Relaxed crystal structures

Cu2Be3Te4 (P-4m2), relaxed in r2SCAN+rVV10:
{"group": "P-4m2", "cell": {"a": 4.021, "c": 11.774}, "sites": [["Cu", "1a", 0, 0, 0], ["Cu", "1b", 0.5, 0.5, 0], ["Be", "2f", 0.5, 0.5, 0.2635], ["Be", "1d", 0, 0, 0.5], ["Te", "2g", 0, 0.5, 0.1439], ["Te", "2g", 0, 0.5, 0.6191]]}

Be6SnTe8 (P-42m), relaxed in r2SCAN+rVV10:
{"group": "P-42m", "cell": {"a": 5.705, "c": 11.555}, "sites": [["Sn", "1a", 0, 0, 0], ["Be", "4m", 0, 0.5, 0.258], ["Be", "1b", 0.5, 0.5, 0.5], ["Be", "1c", 0, 0, 0.5], ["Te", "4n", 0.2795, 0.2795, 0.1375], ["Te", "4n", 0.25, 0.25, 0.6207]]}

Be3Te5 (P42/mmc), relaxed in r2SCAN+rVV10:
{"group": "P4_2/mmc", "cell": {"a": 4.064, "c": 25.216}, "sites": [["Te", "2a", 0, 0, 0], ["Te", "4i", 0, 0.5, 0.0864], ["Te", "4i", 0, 0.5, 0.305], ["Be", "4h", 0.5, 0.5, 0.1395], ["Be", "2e", 0, 0, 0.25]]}

Be3Te5 (P42/nnm), relaxed in r2SCAN+rVV10:
{"group": "P4_2/nnm", "origin": 2, "cell": {"a": 5.674, "c": 26.577}, "sites": [["Be", "2a", 0.25, 0.75, 0.25], ["Be", "2b", 0.75, 0.25, 0.25], ["Be", "8h", 0.25, 0.25, 0.1444], ["Te", "4g", 0.75, 0.25, 0.0307], ["Te", "8m", -0.0002, 1.0002, 0.1973], ["Te", "8m", 0.0251, 0.9749, 0.4076]]}

Be7SnTe8 (P3m1), relaxed in r2SCAN+rVV10:
{"group": "P3m1", "cell": {"a": 4.024, "c": 27.131}, "sites": [["Te", "1a", 0, 0, 0], ["Be", "1a", 0, 0, 0.0903], ["Te", "1b", "1/3", "2/3", 0.1191], ["Be", "1b", "1/3", "2/3", 0.2095], ["Te", "1c", "2/3", "1/3", 0.2387], ["Be", "1c", "2/3", "1/3", 0.3291], ["Te", "1a", 0, 0, 0.3583], ["Be", "1a", 0, 0, 0.4487], ["Te", "1b", "1/3", "2/3", 0.4779], ["Be", "1b", "1/3", "2/3", 0.5682], ["Te", "1c", "2/3", "1/3", 0.5975], ["Be", "1c", "2/3", "1/3", 0.6878], ["Te", "1a", 0, 0, 0.717], ["Be", "1a", 0, 0, 0.8072], ["Te", "1b", "1/3", "2/3", 0.838], ["Sn", "1c", "2/3", "1/3", 0.9342]]}

Be3SnTe4 (Pm), relaxed in r2SCAN+rVV10:
{"group": "Pm", "cell": {"a": 4.102, "b": 4.06, "c": 12.409, "beta": 98.67}, "sites": [["Te", "1a", 0, 0, 0], ["Be", "1b", -0.0047, 0.5, 0.1097], ["Te", "1b", 0.5496, 0.5, 0.2235], ["Be", "1a", 0.6018, 0, 0.3359], ["Te", "1a", 0.153, 0, 0.449], ["Be", "1b", 0.2236, 0.5, 0.5609], ["Te", "1b", 0.7672, 0.5, 0.6762], ["Sn", "1a", 0.4791, 0, 0.8138]]}

Be7SnTe8 (P3m1), relaxed in PBEsol:
{"group": "P3m1", "cell": {"a": 4.002, "c": 26.933}, "sites": [["Te", "1a", 0, 0, 0], ["Be", "1a", 0, 0, 0.0903], ["Te", "1b", "1/3", "2/3", 0.1191], ["Be", "1b", "1/3", "2/3", 0.2096], ["Te", "1c", "2/3", "1/3", 0.239], ["Be", "1c", "2/3", "1/3", 0.3294], ["Te", "1a", 0, 0, 0.3587], ["Be", "1a", 0, 0, 0.4491], ["Te", "1b", "1/3", "2/3", 0.4784], ["Be", "1b", "1/3", "2/3", 0.5688], ["Te", "1c", "2/3", "1/3", 0.5981], ["Be", "1c", "2/3", "1/3", 0.6885], ["Te", "1a", 0, 0, 0.7178], ["Be", "1a", 0, 0, 0.808], ["Te", "1b", "1/3", "2/3", 0.839], ["Sn", "1c", "2/3", "1/3", 0.9336]]}

Be13SnTe14 (P3m1), relaxed in r2SCAN+rVV10:
{"group": "P3m1", "cell": {"a": 4.008, "c": 46.664}, "sites": [["Te", "1a", 0, 0, 0], ["Be", "1a", 0, 0, 0.0524], ["Te", "1b", "1/3", "2/3", 0.0693], ["Be", "1b", "1/3", "2/3", 0.1218], ["Te", "1c", "2/3", "1/3", 0.139], ["Be", "1c", "2/3", "1/3", 0.1914], ["Te", "1a", 0, 0, 0.2086], ["Be", "1a", 0, 0, 0.261], ["Te", "1b", "1/3", "2/3", 0.2782], ["Be", "1b", "1/3", "2/3", 0.3307], ["Te", "1c", "2/3", "1/3", 0.3479], ["Be", "1c", "2/3", "1/3", 0.4003], ["Te", "1a", 0, 0, 0.4175], ["Be", "1a", 0, 0, 0.4699], ["Te", "1b", "1/3", "2/3", 0.4871], ["Be", "1b", "1/3", "2/3", 0.5395], ["Te", "1c", "2/3", "1/3", 0.5567], ["Be", "1c", "2/3", "1/3", 0.6091], ["Te", "1a", 0, 0, 0.6263], ["Be", "1a", 0, 0, 0.6787], ["Te", "1b", "1/3", "2/3", 0.6959], ["Be", "1b", "1/3", "2/3", 0.7483], ["Te", "1c", "2/3", "1/3", 0.7655], ["Be", "1c", "2/3", "1/3", 0.818], ["Te", "1a", 0, 0, 0.8351], ["Be", "1a", 0, 0, 0.8875], ["Te", "1b", "1/3", "2/3", 0.9056], ["Sn", "1c", "2/3", "1/3", 0.9615]]}

Be9Sn4Te13 (P3m1), relaxed in r2SCAN+rVV10:
{"group": "P3m1", "cell": {"a": 4.073, "c": 46.642}, "sites": [["Te", "1a", 0, 0, 0], ["Be", "1a", 0, 0, 0.053], ["Te", "1b", "1/3", "2/3", 0.069], ["Be", "1b", "1/3", "2/3", 0.1219], ["Te", "1c", "2/3", "1/3", 0.1383], ["Be", "1c", "2/3", "1/3", 0.1909], ["Te", "1a", 0, 0, 0.2085], ["Sn", "1c", "2/3", "1/3", 0.267], ["Te", "1b", "1/3", "2/3", 0.3048], ["Be", "1b", "1/3", "2/3", 0.3576], ["Te", "1a", 0, 0, 0.3737], ["Be", "1a", 0, 0, 0.4266], ["Te", "1c", "2/3", "1/3", 0.4431], ["Be", "1c", "2/3", "1/3", 0.4958], ["Te", "1b", "1/3", "2/3", 0.5131], ["Sn", "1a", 0, 0, 0.5686], ["Te", "1c", "2/3", "1/3", 0.6068], ["Sn", "1b", "1/3", "2/3", 0.6589], ["Te", "1a", 0, 0, 0.6967], ["Be", "1a", 0, 0, 0.7495], ["Te", "1c", "2/3", "1/3", 0.7657], ["Be", "1c", "2/3", "1/3", 0.819], ["Te", "1a", 0, 0, 0.8357], ["Be", "1a", 0, 0, 0.8888], ["Te", "1c", "2/3", "1/3", 0.9063], ["Sn", "1b", "1/3", "2/3", 0.9623]]}

Be8SnTe10 (P2221), relaxed in r2SCAN+rVV10:
{"group": "P222_1", "cell": {"a": 28.766, "b": 5.697, "c": 5.68}, "sites": [["Sn", "2a", 0.0557, 0, 0], ["Te", "2c", 0, 0.3037, 0.25], ["Te", "4e", 0.1108, 0.2817, 0.7198], ["Be", "2b", 0.1595, 0.5, 0], ["Be", "2a", 0.8408, 0, 0], ["Te", "4e", 0.2082, 0.2493, 0.2498], ["Be", "2a", 0.257, 0, 0], ["Be", "2b", 0.7433, 0.5, 0], ["Te", "4e", 0.3055, 0.2503, 0.7499], ["Be", "2b", 0.3541, 0.5, 0], ["Be", "2a", 0.6459, 0, 0], ["Te", "4e", 0.4027, 0.25, 0.25], ["Be", "2a", 0.4514, 0, 0], ["Be", "2b", 0.5486, 0.5, 0], ["Te", "2d", 0.5, 0.75, 0.25]]}

Cu2Be7SnTe10 (P-421m), relaxed in r2SCAN:
{"group": "P-42_1m", "cell": {"a": 5.787, "c": 29.176}, "sites": [["Cu", "2a", 0, 0, 0], ["Te", "4e", 0.273, 0.773, 0.0511], ["Sn", "2c", 0, 0.5, 0.1051], ["Cu", "2c", 0, 0.5, 0.89], ["Te", "4e", 0.7638, 0.2638, 0.8327], ["Be", "4d", 0, 0, 0.2142], ["Te", "4e", 0.2504, 0.7504, 0.262], ["Be", "2c", 0, 0.5, 0.3097], ["Be", "2c", 0, 0.5, 0.6903], ["Te", "4e", 0.75, 0.25, 0.6428], ["Be", "4d", 0, 0, 0.4048], ["Te", "4e", 0.25, 0.75, 0.4524], ["Be", "2c", 0, 0.5, 0.5]]}

Cu2Be9SnTe12 (P-42m), relaxed in r2SCAN:
{"group": "P-42m", "cell": {"a": 5.763, "c": 52.287}, "sites": [["Sn", "1a", 0, 0, 0], ["Be", "1d", 0.5, 0.5, 0], ["Te", "4n", 0.275, 0.275, 0.0312], ["Cu", "4m", 0, 0.5, 0.06], ["Te", "4n", 0.2248, 0.2248, 0.9113], ["Sn", "2h", 0.5, 0.5, 0.1186], ["Cu", "2g", 0, 0, 0.122], ["Te", "4n", 0.2371, 0.2371, 0.1537], ["Be", "4m", 0, 0.5, 0.18], ["Te", "4n", 0.2494, 0.2494, 0.7932], ["Be", "2g", 0, 0, 0.2335], ["Be", "2h", 0.5, 0.5, 0.2334], ["Te", "4n", 0.2501, 0.2501, 0.2601], ["Be", "4m", 0, 0.5, 0.2868], ["Te", "4n", 0.2499, 0.2499, 0.6866], ["Be", "2g", 0, 0, 0.3401], ["Be", "2h", 0.5, 0.5, 0.3401], ["Te", "4n", 0.25, 0.25, 0.3667], ["Be", "4m", 0, 0.5, 0.3934], ["Te", "4n", 0.25, 0.25, 0.58], ["Be", "2g", 0, 0, 0.4467], ["Be", "2h", 0.5, 0.5, 0.4467], ["Te", "4n", 0.25, 0.25, 0.4733], ["Be", "2f", 0.5, 0, 0.5]]}

Cu2Be11Te12 (P3m1), relaxed in r2SCAN:
{"group": "P3m1", "cell": {"a": 4.018, "c": 39.815}, "sites": [["Te", "1a", 0, 0, 0], ["Be", "1a", 0, 0, 0.0611], ["Te", "1b", "1/3", "2/3", 0.081], ["Be", "1b", "1/3", "2/3", 0.1424], ["Te", "1c", "2/3", "1/3", 0.1629], ["Be", "1c", "2/3", "1/3", 0.2243], ["Te", "1a", 0, 0, 0.2448], ["Be", "1a", 0, 0, 0.3062], ["Te", "1b", "1/3", "2/3", 0.3266], ["Be", "1b", "1/3", "2/3", 0.388], ["Te", "1c", "2/3", "1/3", 0.4085], ["Be", "1c", "2/3", "1/3", 0.4698], ["Te", "1a", 0, 0, 0.4903], ["Be", "1a", 0, 0, 0.5517], ["Te", "1b", "1/3", "2/3", 0.5722], ["Be", "1b", "1/3", "2/3", 0.6335], ["Te", "1c", "2/3", "1/3", 0.654], ["Be", "1c", "2/3", "1/3", 0.7153], ["Te", "1a", 0, 0, 0.7358], ["Be", "1a", 0, 0, 0.7971], ["Te", "1b", "1/3", "2/3", 0.8176], ["Be", "1b", "1/3", "2/3", 0.8787], ["Te", "1c", "2/3", "1/3", 0.902], ["Cu", "1a", 0, 0, 0.9385], ["Cu", "1c", "2/3", "1/3", 0.9719]]}

Cu2Be3Te4 (Pm), relaxed in r2SCAN+rVV10:
{"group": "Pm", "cell": {"a": 4.055, "b": 4.114, "c": 11.579, "beta": 89.28}, "sites": [["Cu", "1a", 0.98, 0, 0.008], ["Cu", "1b", 0.171, 0.5, 0.9167], ["Te", "1b", -0.0325, 0.5, 0.1378], ["Te", "1a", 0.5092, 0, 0.8563], ["Be", "1b", 0.4597, 0.5, 0.2537], ["Be", "1b", 0.4447, 0.5, 0.7309], ["Te", "1a", 0.4639, 0, 0.3737], ["Te", "1b", -0.0482, 0.5, 0.6124], ["Be", "1a", -0.0403, 0, 0.4927]]}

Cu2Be13Te14 (Pm), relaxed in r2SCAN:
{"group": "Pm", "cell": {"a": 4.02, "b": 4.04, "c": 39.943, "beta": 89.8}, "sites": [["Cu", "1a", 0.003, 0, 0.0023], ["Cu", "1b", 0.1917, 0.5, 0.9751], ["Te", "1b", 1.0047, 0.5, 0.0404], ["Be", "1b", 0.5001, 0.5, 0.0747], ["Te", "1a", 0.5057, 0, 0.11], ["Be", "1a", 1.0043, 0, 0.1453], ["Te", "1b", 1.003, 0.5, 0.1805], ["Be", "1b", 0.5017, 0.5, 0.2157], ["Te", "1a", 0.5005, 0, 0.2509], ["Be", "1a", 0.9993, 0, 0.2861], ["Te", "1b", 0.9981, 0.5, 0.3213], ["Be", "1b", 0.4969, 0.5, 0.3565], ["Te", "1a", 0.4957, 0, 0.3917], ["Be", "1a", 0.9945, 0, 0.4269], ["Te", "1b", 0.9932, 0.5, 0.4621], ["Be", "1b", 0.492, 0.5, 0.4973], ["Te", "1a", 0.4908, 0, 0.5325], ["Be", "1a", 0.9896, 0, 0.5677], ["Te", "1b", 0.9884, 0.5, 0.6029], ["Be", "1b", 0.4872, 0.5, 0.6381], ["Te", "1a", 0.486, 0, 0.6733], ["Be", "1a", 0.9848, 0, 0.7085], ["Te", "1b", 0.9837, 0.5, 0.7437], ["Be", "1b", 0.4825, 0.5, 0.7789], ["Te", "1a", 0.4815, 0, 0.8141], ["Be", "1a", 0.9804, 0, 0.8493], ["Te", "1b", 0.9754, 0.5, 0.8846], ["Be", "1b", 0.4706, 0.5, 0.9198], ["Te", "1a", 0.5384, 0, 0.9565]]}

Cu2Be13Te14 (Pm), relaxed in r2SCAN+rVV10:
{"group": "Pm", "cell": {"a": 4.005, "b": 4.025, "c": 39.788, "beta": 89.81}, "sites": [["Cu", "1a", 0.003, 0, 0.0023], ["Cu", "1b", 0.1837, 0.5, 0.9745], ["Te", "1b", 0.0038, 0.5, 0.0403], ["Be", "1b", 0.4996, 0.5, 0.0747], ["Te", "1a", 0.5055, 0, 0.1099], ["Be", "1a", 0.0042, 0, 0.1452], ["Te", "1b", 0.0029, 0.5, 0.1804], ["Be", "1b", 0.5017, 0.5, 0.2156], ["Te", "1a", 0.5005, 0, 0.2508], ["Be", "1a", 0.9994, 0, 0.286], ["Te", "1b", 0.9982, 0.5, 0.3213], ["Be", "1b", 0.497, 0.5, 0.3565], ["Te", "1a", 0.4958, 0, 0.3917], ["Be", "1a", 0.9946, 0, 0.4269], ["Te", "1b", 0.9934, 0.5, 0.4621], ["Be", "1b", 0.4923, 0.5, 0.4973], ["Te", "1a", 0.4911, 0, 0.5325], ["Be", "1a", 0.9899, 0, 0.5677], ["Te", "1b", 0.9887, 0.5, 0.6029], ["Be", "1b", 0.4876, 0.5, 0.6381], ["Te", "1a", 0.4864, 0, 0.6734], ["Be", "1a", 0.9853, 0, 0.7086], ["Te", "1b", 0.9841, 0.5, 0.7438], ["Be", "1b", 0.4829, 0.5, 0.779], ["Te", "1a", 0.482, 0, 0.8142], ["Be", "1a", 0.981, 0, 0.8494], ["Te", "1b", 0.9759, 0.5, 0.8847], ["Be", "1b", 0.4715, 0.5, 0.9199], ["Te", "1a", 0.5384, 0, 0.9566]]}

Cu2Be13Te14 (P2221), relaxed in r2SCAN+rVV10:
{"group": "P222_1", "cell": {"a": 5.662, "b": 39.793, "c": 5.659}, "sites": [["Cu", "2a", 0.2466, 0, 0], ["Cu", "2c", 0, 0.0388, 0.25], ["Be", "2b", 0.75, 0.5, 0], ["Be", "4e", 0.2503, 0.2177, 0.5], ["Be", "4e", 0.2499, 0.2882, 0], ["Be", "4e", 0.25, 0.3588, 0.5], ["Be", "4e", 0.25, 0.4294, 0], ["Be", "4e", 0.2506, 0.147, 0.9984], ["Be", "4e", 0.2591, 0.0758, 0.5043], ["Te", "2c", 0, 0.1116, 0.25], ["Te", "2c", 0, 0.2529, 0.25], ["Te", "2c", 0, 0.3941, 0.25], ["Te", "2c", 0, 0.5353, 0.25], ["Te", "2c", 0, 0.6765, 0.25], ["Te", "2c", 0, 0.8176, 0.25], ["Te", "2c", 0, 0.9589, 0.25], ["Te", "2d", 0.5, 0.0396, 0.25], ["Te", "2d", 0.5, 0.1823, 0.25], ["Te", "2d", 0.5, 0.3235, 0.25], ["Te", "2d", 0.5, 0.4647, 0.25], ["Te", "2d", 0.5, 0.6059, 0.25], ["Te", "2d", 0.5, 0.747, 0.25], ["Te", "2d", 0.5, 0.8879, 0.25]]}

Cu2Be13Te14 (R3m), relaxed in r2SCAN+rVV10:
{"group": "R3m", "cell": {"a": 4.025, "c": 138.091}, "sites": [["Cu", "3a", 0, 0, 0.656], ["Cu", "3a", 0, 0, 0.326], ["Te", "3a", 0, 0, -0.0006], ["Be", "3a", 0, 0, 0.0171], ["Te", "3a", 0, 0, 0.3561], ["Be", "3a", 0, 0, 0.3739], ["Te", "3a", 0, 0, 0.713], ["Be", "3a", 0, 0, 0.7307], ["Te", "3a", 0, 0, 0.0698], ["Be", "3a", 0, 0, 0.0875], ["Te", "3a", 0, 0, 0.4266], ["Be", "3a", 0, 0, 0.4443], ["Te", "3a", 0, 0, 0.7834], ["Be", "3a", 0, 0, 0.8011], ["Te", "3a", 0, 0, 0.1402], ["Be", "3a", 0, 0, 0.1579], ["Te", "3a", 0, 0, 0.497], ["Be", "3a", 0, 0, 0.5147], ["Te", "3a", 0, 0, 0.8538], ["Be", "3a", 0, 0, 0.8715], ["Te", "3a", 0, 0, 0.2107], ["Be", "3a", 0, 0, 0.2284], ["Te", "3a", 0, 0, 0.5675], ["Be", "3a", 0, 0, 0.5852], ["Te", "3a", 0, 0, 0.9243], ["Be", "3a", 0, 0, 0.942], ["Te", "3a", 0, 0, 0.2811], ["Be", "3a", 0, 0, 0.2988], ["Te", "3a", 0, 0, 0.638]]}

Cu2Be13Te14 (P3m1), relaxed in r2SCAN+rVV10:
{"group": "P3m1", "cell": {"a": 4.024, "c": 46.022}, "sites": [["Cu", "1b", "1/3", "2/3", 0.9698], ["Cu", "1c", "2/3", "1/3", 0.9808], ["Te", "1a", 0, 0, 0.0003], ["Be", "1a", 0, 0, 0.0533], ["Te", "1b", "1/3", "2/3", 0.0703], ["Be", "1b", "1/3", "2/3", 0.1234], ["Te", "1c", "2/3", "1/3", 0.1408], ["Be", "1c", "2/3", "1/3", 0.1939], ["Te", "1a", 0, 0, 0.2112], ["Be", "1a", 0, 0, 0.2644], ["Te", "1b", "1/3", "2/3", 0.2817], ["Be", "1b", "1/3", "2/3", 0.3348], ["Te", "1c", "2/3", "1/3", 0.3522], ["Be", "1c", "2/3", "1/3", 0.4053], ["Te", "1a", 0, 0, 0.4226], ["Be", "1a", 0, 0, 0.4757], ["Te", "1b", "1/3", "2/3", 0.4931], ["Be", "1b", "1/3", "2/3", 0.5462], ["Te", "1c", "2/3", "1/3", 0.5635], ["Be", "1c", "2/3", "1/3", 0.6166], ["Te", "1a", 0, 0, 0.634], ["Be", "1a", 0, 0, 0.6871], ["Te", "1b", "1/3", "2/3", 0.7045], ["Be", "1b", "1/3", "2/3", 0.7576], ["Te", "1c", "2/3", "1/3", 0.7749], ["Be", "1c", "2/3", "1/3", 0.828], ["Te", "1a", 0, 0, 0.8454], ["Be", "1a", 0, 0, 0.8985], ["Te", "1b", "1/3", "2/3", 0.9158]]}
